Relaxed structures: Pbca HfO2(010) on P-3m1 La2O3(01-11)

3 cells of HfO2(010) on 3 of La2O3(01-11), with [10-1] along [1-213]; the film is strained by +4.3% and −0.2% in the plane and −1.6% along its normal. The learned potential PET-MAD placed the film on the substrate, for up to three pairs of terminations. DFT then relaxed up to 6 Å on each side of the interface, with the rest of the substrate held and the rest of the film rigid, and the same atoms of each slab alone.

The strained slab of Pbca HfO2(010) alone (48 Hf and 96 O atoms), relaxed in r2SCAN+rVV10:
144
Lattice="-1.9621 6.9629 0 -11.7723 0 0 0 0 33.6" pbc="T T F"
O -1.678 2.203 7.325
O -6.256 4.523 7.324
O -10.834 6.844 7.324
O -10.745 1.85 7.386
O -3.55 4.172 7.386
O -8.128 6.492 7.385
Hf -0.471 1.017 8.334
Hf -5.049 3.338 8.334
Hf -9.627 5.659 8.334
Hf -9.04 1.543 8.365
Hf -1.845 3.864 8.366
Hf -6.424 6.184 8.365
O -4.682 1.354 9.115
O -7.091 2.298 9.148
O -9.26 3.675 9.115
O -11.669 4.619 9.148
O -2.066 5.996 9.115
O -4.475 6.94 9.148
O -8.259 0.069 9.765
O -10.556 1.194 9.769
O -1.065 2.39 9.765
O -3.362 3.515 9.769
O -5.643 4.711 9.765
O -7.94 5.836 9.769
Hf -6.377 0.854 10.557
Hf -3.019 1.582 10.558
Hf -10.955 3.175 10.557
Hf -7.597 3.903 10.558
Hf -3.761 5.496 10.557
Hf -12.175 6.224 10.558
O -4.443 0.379 11.482
O -1.519 0.351 11.507
O -9.021 2.7 11.482
O -6.097 2.672 11.507
O -10.675 4.994 11.507
O -1.827 5.021 11.482
O -10.31 0.343 12.309
O -7.372 0.359 12.289
O -11.95 2.68 12.29
O -3.116 2.664 12.309
O -7.694 4.985 12.309
O -4.756 5.001 12.289
Hf -0.495 0.801 13.224
Hf -8.873 1.62 13.221
Hf -5.074 3.122 13.224
Hf -1.679 3.94 13.221
Hf -9.652 5.443 13.224
Hf -6.257 6.261 13.221
O -2.395 0.143 14.109
O -4.744 1.174 14.114
O -6.973 2.464 14.109
O -9.322 3.495 14.114
O -11.551 4.785 14.109
O -2.128 5.816 14.114
O -8.331 0.001 14.585
O -10.559 1.291 14.582
O -1.136 2.322 14.585
O -3.365 3.612 14.582
O -5.714 4.643 14.585
O -7.943 5.933 14.582
Hf -6.432 0.845 15.474
Hf -3.036 1.661 15.471
Hf -11.011 3.166 15.474
Hf -7.614 3.982 15.471
Hf -3.816 5.487 15.474
Hf -12.192 6.303 15.471
O -7.92 2.11 16.412
O -4.986 2.103 16.395
O -12.498 4.431 16.412
O -9.564 4.424 16.395
O -2.369 6.745 16.395
O -5.303 6.752 16.412
O -10.871 2.102 17.206
O -2.031 2.109 17.188
O -6.609 4.43 17.188
O -3.677 4.422 17.206
O -8.255 6.743 17.206
O -11.187 6.751 17.188
Hf -0.548 0.844 18.128
Hf -8.926 1.661 18.129
Hf -5.126 3.165 18.128
Hf -1.732 3.982 18.129
Hf -9.704 5.486 18.128
Hf -6.31 6.303 18.129
O -2.449 0.003 19.014
O -4.676 1.291 19.019
O -7.027 2.324 19.014
O -9.254 3.612 19.019
O -11.605 4.645 19.014
O -2.06 5.933 19.019
O -8.282 0.142 19.49
O -10.632 1.175 19.488
O -1.088 2.463 19.49
O -3.437 3.496 19.488
O -5.666 4.784 19.49
O -8.015 5.817 19.488
Hf -6.385 0.804 20.376
Hf -2.989 1.62 20.379
Hf -10.963 3.125 20.376
Hf -7.567 3.941 20.379
Hf -3.769 5.446 20.376
Hf -12.146 6.262 20.379
O -4.431 0.349 21.296
O -1.495 0.363 21.316
O -9.009 2.67 21.296
O -6.073 2.684 21.316
O -10.651 5.005 21.316
O -1.815 4.991 21.296
O -10.335 0.383 22.127
O -7.41 0.354 22.099
O -11.988 2.675 22.099
O -3.141 2.704 22.127
O -7.719 5.025 22.127
O -4.794 4.996 22.099
Hf -0.493 0.858 23.047
Hf -8.91 1.581 23.045
Hf -5.071 3.179 23.047
Hf -1.716 3.901 23.045
Hf -9.649 5.5 23.047
Hf -6.294 6.222 23.045
O -2.38 0.067 23.843
O -4.674 1.199 23.839
O -6.958 2.389 23.843
O -9.252 3.52 23.839
O -11.536 4.709 23.843
O -2.058 5.841 23.839
O -10.57 1.352 24.508
O -1.205 2.303 24.468
O -3.376 3.673 24.508
O -5.783 4.624 24.468
O -7.954 5.993 24.508
O -10.361 6.945 24.468
Hf -3.161 1.547 25.235
Hf -7.739 3.868 25.235
Hf -12.317 6.189 25.235
Hf -6.363 1.017 25.269
Hf -10.941 3.338 25.269
Hf -3.747 5.659 25.269
O -4.853 1.805 26.246
O -9.431 4.126 26.246
O -2.237 6.447 26.246
O -7.522 2.226 26.308
O -12.1 4.547 26.308
O -4.906 6.868 26.308
